Relaxed structures from a DFT study of SiHCl3 adsorbed on W(110), with half a layer of O in threefold hollows (2×1)

They can include metastable forms and reference structures, such as a clean host or a free molecule. Learned potentials proposed many of the starting structures, and made any amorphous part.

A slab (Cl3HO8SiW64), relaxed in r2SCAN+rVV10 with the first 32 atoms held:
77
Lattice="10.9511 0 0 -3.6504 10.3248 0 0 0 29" pbc="T T F"
W 0.913 1.291 5
W 3.65 1.291 5
W 6.388 1.291 5
W 9.126 1.291 5
W 0 3.872 5
W 2.738 3.872 5
W 5.476 3.872 5
W 8.213 3.872 5
W -0.913 6.453 5
W 1.825 6.453 5
W 4.563 6.453 5
W 7.301 6.453 5
W -1.825 9.034 5
W 0.913 9.034 5
W 3.65 9.034 5
W 6.388 9.034 5
W 0 0 7.235
W 2.738 0 7.235
W 5.476 0 7.235
W 8.213 0 7.235
W -0.913 2.581 7.235
W 1.825 2.581 7.235
W 4.563 2.581 7.235
W 7.301 2.581 7.235
W -1.825 5.162 7.235
W 0.913 5.162 7.235
W 3.65 5.162 7.235
W 6.388 5.162 7.235
W -2.738 7.744 7.235
W 0 7.744 7.235
W 2.738 7.744 7.235
W 5.476 7.744 7.235
W 0.903 1.3 9.499
W 3.632 1.302 9.46
W 6.379 1.301 9.499
W 9.108 1.303 9.461
W -0.009 3.881 9.499
W 2.721 3.884 9.462
W 5.465 3.882 9.501
W 8.195 3.883 9.461
W -0.921 6.462 9.499
W 1.808 6.465 9.461
W 4.552 6.462 9.503
W 7.283 6.464 9.461
W -1.834 9.044 9.499
W 0.894 9.046 9.459
W 3.641 9.045 9.5
W 6.371 9.046 9.46
W 5.378 0.086 11.661
W 10.854 0.083 11.663
W 1.84 2.554 11.712
W 7.314 2.557 11.719
W 4.464 2.664 11.664
W 9.938 2.662 11.663
W 0.923 5.137 11.712
W 6.404 5.137 11.716
W 3.548 5.243 11.673
W 9.023 5.243 11.663
W 0.013 7.719 11.713
W 5.495 7.72 11.713
W 2.637 7.83 11.66
W 8.115 7.827 11.663
W -0.895 10.299 11.716
W 4.578 10.301 11.717
O 1.336 0.906 12.856
O 6.809 0.906 12.859
O 0.426 3.487 12.853
O 5.894 3.489 12.86
O -0.49 6.069 12.853
O 4.997 6.078 12.859
O -1.401 8.65 12.858
O 4.084 8.65 12.858
Cl 2.74 4.834 15.069
Cl 1.582 7.937 15.108
H 4.367 7.211 15.337
Si 3.067 6.716 15.791
Cl 2.995 6.66 17.815

A slab (Cl3HO8SiW64), relaxed in r2SCAN+rVV10 with the first 32 atoms held:
77
Lattice="10.9511 0 0 -3.6504 10.3248 0 0 0 29" pbc="T T F"
W 0.913 1.291 5
W 3.65 1.291 5
W 6.388 1.291 5
W 9.126 1.291 5
W 0 3.872 5
W 2.738 3.872 5
W 5.476 3.872 5
W 8.213 3.872 5
W -0.913 6.453 5
W 1.825 6.453 5
W 4.563 6.453 5
W 7.301 6.453 5
W -1.825 9.034 5
W 0.913 9.034 5
W 3.65 9.034 5
W 6.388 9.034 5
W 0 0 7.235
W 2.738 0 7.235
W 5.476 0 7.235
W 8.213 0 7.235
W -0.913 2.581 7.235
W 1.825 2.581 7.235
W 4.563 2.581 7.235
W 7.301 2.581 7.235
W -1.825 5.162 7.235
W 0.913 5.162 7.235
W 3.65 5.162 7.235
W 6.388 5.162 7.235
W -2.738 7.744 7.235
W 0 7.744 7.235
W 2.738 7.744 7.235
W 5.476 7.744 7.235
W 0.903 1.3 9.499
W 3.632 1.301 9.459
W 6.379 1.301 9.5
W 9.108 1.304 9.461
W -0.01 3.881 9.498
W 2.721 3.883 9.46
W 5.466 3.882 9.499
W 8.195 3.883 9.461
W -0.922 6.463 9.498
W 1.809 6.465 9.461
W 4.552 6.462 9.502
W 7.282 6.464 9.46
W -1.834 9.044 9.499
W 0.895 9.045 9.461
W 3.64 9.043 9.502
W 6.37 9.047 9.46
W 5.378 0.084 11.661
W 10.854 0.084 11.663
W 1.841 2.555 11.713
W 7.315 2.558 11.719
W 4.464 2.662 11.659
W 9.938 2.666 11.665
W 0.922 5.136 11.704
W 6.402 5.137 11.716
W 3.547 5.24 11.673
W 9.023 5.245 11.662
W 0.012 7.72 11.714
W 5.494 7.721 11.714
W 2.637 7.824 11.671
W 8.114 7.828 11.661
W -0.896 10.3 11.717
W 4.58 10.303 11.716
O 1.335 0.907 12.856
O 6.808 0.906 12.858
O 0.43 3.49 12.858
O 5.892 3.488 12.859
O -0.486 6.068 12.857
O 4.992 6.08 12.853
O -1.403 8.65 12.857
O 4.082 8.659 12.853
Cl 3.146 4.458 15.14
Cl 1.893 7.531 15.148
H 0.338 5.102 15.245
Si 1.596 5.616 15.789
Cl 1.559 5.598 17.814

A slab (Cl3HO8SiW64), relaxed in r2SCAN+rVV10 with the first 32 atoms held:
77
Lattice="10.9511 0 0 -3.6504 10.3248 0 0 0 29" pbc="T T F"
W 0.913 1.291 5
W 3.65 1.291 5
W 6.388 1.291 5
W 9.126 1.291 5
W 0 3.872 5
W 2.738 3.872 5
W 5.476 3.872 5
W 8.213 3.872 5
W -0.913 6.453 5
W 1.825 6.453 5
W 4.563 6.453 5
W 7.301 6.453 5
W -1.825 9.034 5
W 0.913 9.034 5
W 3.65 9.034 5
W 6.388 9.034 5
W 0 0 7.235
W 2.738 0 7.235
W 5.476 0 7.235
W 8.213 0 7.235
W -0.913 2.581 7.235
W 1.825 2.581 7.235
W 4.563 2.581 7.235
W 7.301 2.581 7.235
W -1.825 5.162 7.235
W 0.913 5.162 7.235
W 3.65 5.162 7.235
W 6.388 5.162 7.235
W -2.738 7.744 7.235
W 0 7.744 7.235
W 2.738 7.744 7.235
W 5.476 7.744 7.235
W 0.903 1.301 9.499
W 3.632 1.301 9.459
W 6.378 1.301 9.5
W 9.107 1.303 9.462
W -0.009 3.881 9.5
W 2.721 3.884 9.463
W 5.466 3.883 9.5
W 8.195 3.882 9.461
W -0.922 6.463 9.499
W 1.808 6.464 9.462
W 4.552 6.461 9.502
W 7.283 6.464 9.46
W -1.835 9.044 9.499
W 0.895 9.046 9.46
W 3.641 9.045 9.498
W 6.371 9.048 9.458
W 5.377 0.083 11.665
W 10.852 0.084 11.663
W 1.838 2.554 11.711
W 7.315 2.557 11.719
W 4.463 2.659 11.658
W 9.938 2.664 11.665
W 0.921 5.137 11.714
W 6.404 5.137 11.715
W 3.542 5.238 11.679
W 9.023 5.246 11.663
W 0.017 7.719 11.717
W 5.494 7.725 11.709
W 2.64 7.829 11.658
W 8.117 7.828 11.662
W -0.897 10.299 11.716
W 4.577 10.302 11.716
O 1.335 0.908 12.854
O 6.808 0.907 12.859
O 0.427 3.489 12.857
O 5.89 3.486 12.854
O -0.492 6.069 12.855
O 5.002 6.09 12.853
O -1.404 8.651 12.857
O 4.075 8.65 12.857
Cl 3.078 4.643 14.947
H 4.215 7.297 15.184
Cl 6.27 5.318 15.719
Si 4.359 5.99 15.828
Cl 3.821 6.13 17.78

A slab (Cl3HO8SiW64), relaxed in r2SCAN+rVV10 with the first 32 atoms held:
77
Lattice="10.9511 0 0 -3.6504 10.3248 0 0 0 29" pbc="T T F"
W 0.913 1.291 5
W 3.65 1.291 5
W 6.388 1.291 5
W 9.126 1.291 5
W 0 3.872 5
W 2.738 3.872 5
W 5.476 3.872 5
W 8.213 3.872 5
W -0.913 6.453 5
W 1.825 6.453 5
W 4.563 6.453 5
W 7.301 6.453 5
W -1.825 9.034 5
W 0.913 9.034 5
W 3.65 9.034 5
W 6.388 9.034 5
W 0 0 7.235
W 2.738 0 7.235
W 5.476 0 7.235
W 8.213 0 7.235
W -0.913 2.581 7.235
W 1.825 2.581 7.235
W 4.563 2.581 7.235
W 7.301 2.581 7.235
W -1.825 5.162 7.235
W 0.913 5.162 7.235
W 3.65 5.162 7.235
W 6.388 5.162 7.235
W -2.738 7.744 7.235
W 0 7.744 7.235
W 2.738 7.744 7.235
W 5.476 7.744 7.235
W 0.903 1.301 9.5
W 3.632 1.301 9.461
W 6.379 1.3 9.5
W 9.108 1.303 9.462
W -0.011 3.88 9.502
W 2.72 3.883 9.461
W 5.466 3.882 9.499
W 8.196 3.883 9.462
W -0.922 6.463 9.498
W 1.808 6.466 9.459
W 4.554 6.462 9.499
W 7.283 6.464 9.46
W -1.835 9.044 9.5
W 0.894 9.046 9.462
W 3.641 9.044 9.499
W 6.37 9.044 9.46
W 5.376 0.083 11.666
W 10.851 0.078 11.659
W 1.842 2.556 11.715
W 7.312 2.555 11.716
W 4.462 2.665 11.663
W 9.932 2.658 11.674
W 0.931 5.144 11.71
W 6.405 5.137 11.718
W 3.553 5.247 11.663
W 9.027 5.246 11.661
W 0.015 7.721 11.717
W 5.491 7.718 11.717
W 2.639 7.827 11.663
W 8.115 7.826 11.664
W -0.898 10.3 11.718
W 4.577 10.298 11.713
O 1.328 0.905 12.852
O 6.814 0.908 12.857
O 0.433 3.507 12.85
O 5.896 3.488 12.856
O -0.488 6.069 12.857
O 4.985 6.07 12.857
O -1.405 8.651 12.858
O 4.072 8.651 12.855
Cl 9.622 1.984 15.061
H -0.293 4.683 15.213
Cl 1.874 2.801 15.637
Si -0.059 3.388 15.853
Cl -0.473 3.53 17.836

A slab (Cl3HO8SiW64), relaxed in r2SCAN+rVV10 with the first 32 atoms held:
77
Lattice="10.9511 0 0 -3.6504 10.3248 0 0 0 29" pbc="T T F"
W 0.913 1.291 5
W 3.65 1.291 5
W 6.388 1.291 5
W 9.126 1.291 5
W 0 3.872 5
W 2.738 3.872 5
W 5.476 3.872 5
W 8.213 3.872 5
W -0.913 6.453 5
W 1.825 6.453 5
W 4.563 6.453 5
W 7.301 6.453 5
W -1.825 9.034 5
W 0.913 9.034 5
W 3.65 9.034 5
W 6.388 9.034 5
W 0 0 7.235
W 2.738 0 7.235
W 5.476 0 7.235
W 8.213 0 7.235
W -0.913 2.581 7.235
W 1.825 2.581 7.235
W 4.563 2.581 7.235
W 7.301 2.581 7.235
W -1.825 5.162 7.235
W 0.913 5.162 7.235
W 3.65 5.162 7.235
W 6.388 5.162 7.235
W -2.738 7.744 7.235
W 0 7.744 7.235
W 2.738 7.744 7.235
W 5.476 7.744 7.235
W 9.107 1.306 9.448
W 8.192 3.882 9.449
W 0.905 1.301 9.497
W 3.633 1.301 9.465
W 6.38 1.298 9.498
W -0.012 3.872 9.485
W 2.722 3.884 9.479
W 5.456 3.886 9.504
W -0.915 6.46 9.487
W 1.815 6.465 9.472
W 4.548 6.463 9.52
W 7.279 6.468 9.451
W -1.835 9.044 9.5
W 0.906 9.042 9.467
W 3.643 9.049 9.498
W 6.373 9.055 9.454
W 9.939 2.672 11.644
W 9.006 5.26 11.642
W 5.373 0.064 11.666
W 10.857 0.101 11.662
W 1.829 2.549 11.724
W 7.313 2.554 11.704
W 4.466 2.661 11.677
W 0.899 5.138 11.718
W 6.423 5.144 11.702
W 3.544 5.196 11.688
W -0.021 7.737 11.694
W 5.477 7.732 11.679
W 2.633 7.813 11.706
W 8.104 7.832 11.663
W -0.89 10.309 11.719
W 4.579 10.296 11.704
O 6.816 0.909 12.842
O -0.534 6.077 12.835
O 1.329 0.902 12.861
O 0.415 3.459 12.869
O 5.919 3.486 12.856
O -1.416 8.661 12.853
O 4.135 8.689 12.872
O 5.295 6.122 13.181
Cl 2.365 6.069 13.715
Si 5.513 6.305 14.816
Cl 7.49 6.697 15.128
H 4.716 7.433 15.294
Cl 4.996 4.6 15.773

A slab (Cl3HO8SiW64), relaxed in r2SCAN+rVV10 with the first 32 atoms held:
77
Lattice="10.9511 0 0 -3.6504 10.3248 0 0 0 29" pbc="T T F"
W 0.913 1.291 5
W 3.65 1.291 5
W 6.388 1.291 5
W 9.126 1.291 5
W 0 3.872 5
W 2.738 3.872 5
W 5.476 3.872 5
W 8.213 3.872 5
W -0.913 6.453 5
W 1.825 6.453 5
W 4.563 6.453 5
W 7.301 6.453 5
W -1.825 9.034 5
W 0.913 9.034 5
W 3.65 9.034 5
W 6.388 9.034 5
W 0 0 7.235
W 2.738 0 7.235
W 5.476 0 7.235
W 8.213 0 7.235
W -0.913 2.581 7.235
W 1.825 2.581 7.235
W 4.563 2.581 7.235
W 7.301 2.581 7.235
W -1.825 5.162 7.235
W 0.913 5.162 7.235
W 3.65 5.162 7.235
W 6.388 5.162 7.235
W -2.738 7.744 7.235
W 0 7.744 7.235
W 2.738 7.744 7.235
W 5.476 7.744 7.235
W 3.633 1.3 9.444
W 0.895 9.049 9.449
W 0.892 1.304 9.502
W 6.377 1.292 9.482
W 9.107 1.302 9.473
W -0.018 3.888 9.52
W 2.716 3.885 9.451
W 5.471 3.879 9.488
W 8.205 3.884 9.491
W -0.919 6.462 9.514
W 1.807 6.47 9.457
W 4.552 6.464 9.495
W 7.288 6.464 9.461
W -1.835 9.042 9.493
W 3.639 9.044 9.5
W 6.375 9.046 9.465
W 5.386 0.107 11.643
W 4.458 2.67 11.644
W 10.852 0.091 11.675
W 1.847 2.563 11.693
W 7.276 2.562 11.727
W 9.969 2.604 11.719
W 0.934 5.143 11.705
W 6.354 5.155 11.698
W 8.946 5.236 11.709
W 3.527 5.258 11.655
W 0.008 7.749 11.672
W 5.494 7.731 11.714
W 2.639 7.843 11.667
W 8.126 7.79 11.669
W -0.893 10.298 11.702
W 4.574 10.306 11.719
O 1.365 0.906 12.85
O 5.842 3.508 12.847
O 6.81 0.877 12.877
O 0.525 3.498 12.868
O 4.962 6.078 12.853
O -1.377 8.662 12.853
O 4.071 8.652 12.857
O -0.351 6.091 13.119
Cl 8.739 3.488 13.692
Si -0.238 6.196 14.773
Cl 1.135 7.634 15.196
H 0.199 4.914 15.327
Cl -2.054 6.711 15.508

A slab (Cl3HO8SiW64), relaxed in r2SCAN+rVV10 with the first 32 atoms held:
77
Lattice="10.9511 0 0 -3.6504 10.3248 0 0 0 29" pbc="T T F"
W 0.913 1.291 5
W 3.65 1.291 5
W 6.388 1.291 5
W 9.126 1.291 5
W 0 3.872 5
W 2.738 3.872 5
W 5.476 3.872 5
W 8.213 3.872 5
W -0.913 6.453 5
W 1.825 6.453 5
W 4.563 6.453 5
W 7.301 6.453 5
W -1.825 9.034 5
W 0.913 9.034 5
W 3.65 9.034 5
W 6.388 9.034 5
W 0 0 7.235
W 2.738 0 7.235
W 5.476 0 7.235
W 8.213 0 7.235
W -0.913 2.581 7.235
W 1.825 2.581 7.235
W 4.563 2.581 7.235
W 7.301 2.581 7.235
W -1.825 5.162 7.235
W 0.913 5.162 7.235
W 3.65 5.162 7.235
W 6.388 5.162 7.235
W -2.738 7.744 7.235
W 0 7.744 7.235
W 2.738 7.744 7.235
W 5.476 7.744 7.235
W 3.634 1.305 9.448
W 2.721 3.881 9.445
W 0.902 1.298 9.493
W 6.378 1.3 9.498
W 9.113 1.302 9.465
W -0.02 3.885 9.502
W 5.464 3.873 9.482
W 8.194 3.883 9.472
W -0.93 6.471 9.521
W 1.803 6.468 9.452
W 4.559 6.46 9.489
W 7.292 6.466 9.491
W -1.833 9.043 9.513
W 3.639 9.045 9.495
W 6.376 9.045 9.462
W 0.894 9.051 9.458
W 4.473 2.688 11.645
W 3.547 5.251 11.645
W 2.748 0.004 11.669
W 10.863 0.049 11.667
W 5.376 0.1 11.666
W 1.844 2.554 11.701
W 7.31 2.563 11.717
W 9.939 2.673 11.674
W 0.934 5.144 11.692
W 6.363 5.143 11.728
W 9.057 5.185 11.715
W 0.019 7.727 11.716
W 5.442 7.738 11.699
W 2.613 7.84 11.655
W 8.035 7.821 11.715
W 4.58 10.313 11.714
O 0.454 3.487 12.85
O 4.929 6.092 12.847
O 1.361 0.914 12.858
O 6.808 0.908 12.858
O 5.898 3.459 12.877
O -0.393 6.073 12.86
O 4.05 8.661 12.851
O -1.278 8.683 13.121
Cl 7.826 6.07 13.68
Si -1.203 9.058 14.743
H -0.458 10.312 14.897
Cl -3.099 9.249 15.439
Cl -0.245 7.573 15.726

A slab (Cl3HO8SiW64), relaxed in rev-vdW-DF2 with the first 32 atoms held:
77
Lattice="10.9873 0 0 -3.6624 10.3589 0 0 0 29.0957" pbc="T T F"
W 0.916 1.295 5.017
W 3.662 1.295 5.017
W 6.409 1.295 5.017
W 9.156 1.295 5.017
W 0 3.885 5.017
W 2.747 3.885 5.017
W 5.494 3.885 5.017
W 8.24 3.885 5.017
W -0.916 6.474 5.017
W 1.831 6.474 5.017
W 4.578 6.474 5.017
W 7.325 6.474 5.017
W -1.831 9.064 5.017
W 0.916 9.064 5.017
W 3.662 9.064 5.017
W 6.409 9.064 5.017
W 0 0 7.259
W 2.747 0 7.259
W 5.494 0 7.259
W 8.24 0 7.259
W -0.916 2.59 7.259
W 1.831 2.59 7.259
W 4.578 2.59 7.259
W 7.325 2.59 7.259
W -1.831 5.179 7.259
W 0.916 5.179 7.259
W 3.662 5.179 7.259
W 6.409 5.179 7.259
W -2.747 7.77 7.259
W 0 7.77 7.259
W 2.747 7.77 7.259
W 5.494 7.77 7.259
W 0.905 1.305 9.528
W 3.643 1.308 9.489
W 6.398 1.306 9.528
W 9.137 1.309 9.489
W -0.01 3.894 9.528
W 2.729 3.898 9.49
W 5.482 3.895 9.529
W 8.221 3.897 9.49
W -0.925 6.484 9.528
W 1.813 6.487 9.489
W 4.566 6.484 9.531
W 7.306 6.487 9.489
W -1.842 9.074 9.528
W 0.896 9.078 9.488
W 3.651 9.075 9.528
W 6.391 9.078 9.488
W 5.391 0.093 11.699
W 10.884 0.09 11.7
W 1.84 2.568 11.745
W 7.333 2.571 11.75
W 4.474 2.68 11.701
W 9.966 2.678 11.701
W 0.921 5.159 11.744
W 6.418 5.16 11.748
W 3.556 5.267 11.708
W 9.049 5.267 11.701
W 0.007 7.749 11.744
W 5.506 7.752 11.744
W 2.641 7.862 11.697
W 8.136 7.86 11.7
W -0.905 10.338 11.748
W 4.587 10.34 11.748
O 1.342 0.914 12.9
O 6.834 0.914 12.903
O 0.427 3.503 12.898
O 5.916 3.505 12.904
O -0.491 6.093 12.897
O 5.013 6.103 12.903
O -1.404 8.683 12.902
O 4.097 8.684 12.902
Cl 2.719 4.85 15.187
Cl 1.565 7.976 15.233
H 4.371 7.236 15.403
Si 3.072 6.747 15.895
Cl 3.049 6.705 17.934

A slab (Cl3HO8SiW64), relaxed in vdW-DF2 with the first 32 atoms held:
77
Lattice="11.2424 0 0 -3.7475 10.5994 0 0 0 29.7714" pbc="T T F"
W 0.937 1.325 5.133
W 3.747 1.325 5.133
W 6.558 1.325 5.133
W 9.369 1.325 5.133
W 0 3.975 5.133
W 2.811 3.975 5.133
W 5.622 3.975 5.133
W 8.431 3.975 5.133
W -0.937 6.625 5.133
W 1.873 6.625 5.133
W 4.684 6.625 5.133
W 7.495 6.625 5.133
W -1.874 9.274 5.133
W 0.937 9.274 5.133
W 3.747 9.274 5.133
W 6.558 9.274 5.133
W 0 0 7.428
W 2.811 0 7.428
W 5.622 0 7.428
W 8.431 0 7.428
W -0.937 2.65 7.428
W 1.873 2.65 7.428
W 4.684 2.65 7.428
W 7.495 2.65 7.428
W -1.874 5.299 7.428
W 0.937 5.299 7.428
W 3.747 5.299 7.428
W 6.558 5.299 7.428
W -2.811 7.95 7.428
W 0 7.95 7.428
W 2.811 7.95 7.428
W 5.622 7.95 7.428
W 3.728 1.338 9.711
W 9.349 1.338 9.712
W 2.792 3.988 9.711
W 8.412 3.988 9.712
W 1.855 6.638 9.71
W 7.476 6.637 9.712
W 0.917 9.289 9.71
W 6.539 9.288 9.711
W 0.929 1.335 9.753
W 6.55 1.335 9.754
W -0.008 3.985 9.754
W 5.613 3.985 9.754
W -0.945 6.634 9.753
W 4.675 6.634 9.755
W -1.882 9.284 9.754
W 3.739 9.285 9.753
W 5.507 0.093 11.974
W 11.127 0.09 11.975
W 1.903 2.618 12.025
W 7.523 2.62 12.029
W 4.569 2.741 11.975
W 10.189 2.74 11.976
W 0.964 5.268 12.023
W 6.587 5.269 12.028
W 3.63 5.389 11.975
W 9.251 5.389 11.976
W 0.027 7.919 12.023
W 5.652 7.92 12.025
W 2.693 8.044 11.968
W 8.316 8.041 11.976
W -0.907 10.568 12.027
W 4.713 10.569 12.028
O 1.376 0.923 13.18
O 6.996 0.923 13.182
O 0.442 3.574 13.178
O 6.058 3.574 13.183
O -0.496 6.223 13.177
O 5.127 6.228 13.183
O -1.433 8.873 13.181
O 4.192 8.87 13.182
Cl 2.831 4.962 15.735
H 4.481 7.364 15.757
Cl 1.67 8.123 15.764
Si 3.234 6.899 16.361
Cl 3.38 6.932 18.416

A slab (Cl3HO8SiW64), relaxed in rev-vdW-DF2 with the first 32 atoms held:
77
Lattice="10.9873 0 0 -3.6624 10.3589 0 0 0 29.0957" pbc="T T F"
W 0.916 1.295 5.017
W 3.662 1.295 5.017
W 6.409 1.295 5.017
W 9.156 1.295 5.017
W 0 3.885 5.017
W 2.747 3.885 5.017
W 5.494 3.885 5.017
W 8.24 3.885 5.017
W -0.916 6.474 5.017
W 1.831 6.474 5.017
W 4.578 6.474 5.017
W 7.325 6.474 5.017
W -1.831 9.064 5.017
W 0.916 9.064 5.017
W 3.662 9.064 5.017
W 6.409 9.064 5.017
W 0 0 7.259
W 2.747 0 7.259
W 5.494 0 7.259
W 8.24 0 7.259
W -0.916 2.59 7.259
W 1.831 2.59 7.259
W 4.578 2.59 7.259
W 7.325 2.59 7.259
W -1.831 5.179 7.259
W 0.916 5.179 7.259
W 3.662 5.179 7.259
W 6.409 5.179 7.259
W -2.747 7.77 7.259
W 0 7.77 7.259
W 2.747 7.77 7.259
W 5.494 7.77 7.259
W 0.893 1.308 9.532
W 3.644 1.306 9.473
W 6.398 1.296 9.511
W 9.135 1.306 9.501
W -0.019 3.9 9.548
W 2.724 3.9 9.48
W 5.49 3.89 9.518
W 8.232 3.897 9.519
W -0.924 6.481 9.542
W 1.812 6.493 9.486
W 4.567 6.485 9.524
W 7.312 6.486 9.488
W -1.842 9.071 9.523
W 0.897 9.08 9.478
W 3.651 9.073 9.529
W 6.396 9.076 9.495
W 5.399 0.115 11.683
W 10.884 0.096 11.713
W 1.848 2.575 11.725
W 4.467 2.685 11.681
W 0.931 5.165 11.74
W 6.373 5.174 11.729
W 3.534 5.283 11.693
W 8.974 5.261 11.74
W 0.003 7.774 11.706
W 5.508 7.759 11.747
W 8.152 7.821 11.706
W 2.642 7.875 11.703
W -0.901 10.335 11.733
W 7.293 2.571 11.762
W 9.999 2.614 11.752
W 4.584 10.342 11.752
O 1.374 0.912 12.895
O 6.833 0.882 12.924
O 0.526 3.513 12.911
O 5.862 3.521 12.893
O 4.983 6.1 12.897
O -1.381 8.694 12.897
O 4.087 8.682 12.902
O -0.342 6.117 13.168
Cl 8.766 3.489 13.731
Si -0.221 6.207 14.839
Cl 1.163 7.652 15.271
H 0.214 4.911 15.384
Cl -2.048 6.727 15.582

A slab (Cl3HO8SiW64), relaxed in vdW-DF2 with the first 32 atoms held:
77
Lattice="11.2424 0 0 -3.7475 10.5994 0 0 0 29.7714" pbc="T T F"
W 0.937 1.325 5.133
W 3.747 1.325 5.133
W 6.558 1.325 5.133
W 9.369 1.325 5.133
W 0 3.975 5.133
W 2.811 3.975 5.133
W 5.622 3.975 5.133
W 8.431 3.975 5.133
W -0.937 6.625 5.133
W 1.873 6.625 5.133
W 4.684 6.625 5.133
W 7.495 6.625 5.133
W -1.874 9.274 5.133
W 0.937 9.274 5.133
W 3.747 9.274 5.133
W 6.558 9.274 5.133
W 0 0 7.428
W 2.811 0 7.428
W 5.622 0 7.428
W 8.431 0 7.428
W -0.937 2.65 7.428
W 1.873 2.65 7.428
W 4.684 2.65 7.428
W 7.495 2.65 7.428
W -1.874 5.299 7.428
W 0.937 5.299 7.428
W 3.747 5.299 7.428
W 6.558 5.299 7.428
W -2.811 7.95 7.428
W 0 7.95 7.428
W 2.811 7.95 7.428
W 5.622 7.95 7.428
W 3.729 1.334 9.695
W 6.554 1.329 9.742
W 9.352 1.335 9.724
W 2.778 3.992 9.706
W 5.617 3.98 9.733
W 8.425 3.98 9.73
W 1.851 6.646 9.712
W 4.68 6.636 9.744
W 7.478 6.642 9.687
W 0.918 9.295 9.705
W 6.554 9.284 9.725
W 0.915 1.338 9.761
W -0.011 3.981 9.776
W -0.933 6.631 9.771
W -1.873 9.277 9.756
W 3.743 9.286 9.752
W 4.558 2.736 11.95
W 9.148 5.34 11.92
W 5.521 0.119 11.965
W 11.127 0.099 11.982
W 1.907 2.635 12.002
W 7.482 2.598 12.03
W 6.531 5.266 11.991
W 3.604 5.413 11.952
W 0.034 7.93 12.011
W 5.684 7.924 12.025
W 8.38 7.946 11.995
W 2.724 8.079 11.958
W -0.9 10.564 12.017
W 4.722 10.577 12.035
W 10.222 2.679 12.058
W 0.99 5.316 12.071
O 1.409 0.927 13.168
O 6.999 0.885 13.213
O 0.553 3.599 13.202
O 6.003 3.574 13.155
O 5.106 6.217 13.163
O -1.423 8.895 13.18
O 4.21 8.865 13.172
O 0.175 6.478 13.7
Cl 9.063 3.748 14.115
Si 0.3 6.54 15.349
Cl 1.654 8.037 15.833
H 0.777 5.259 15.87
Cl -1.545 6.991 16.163
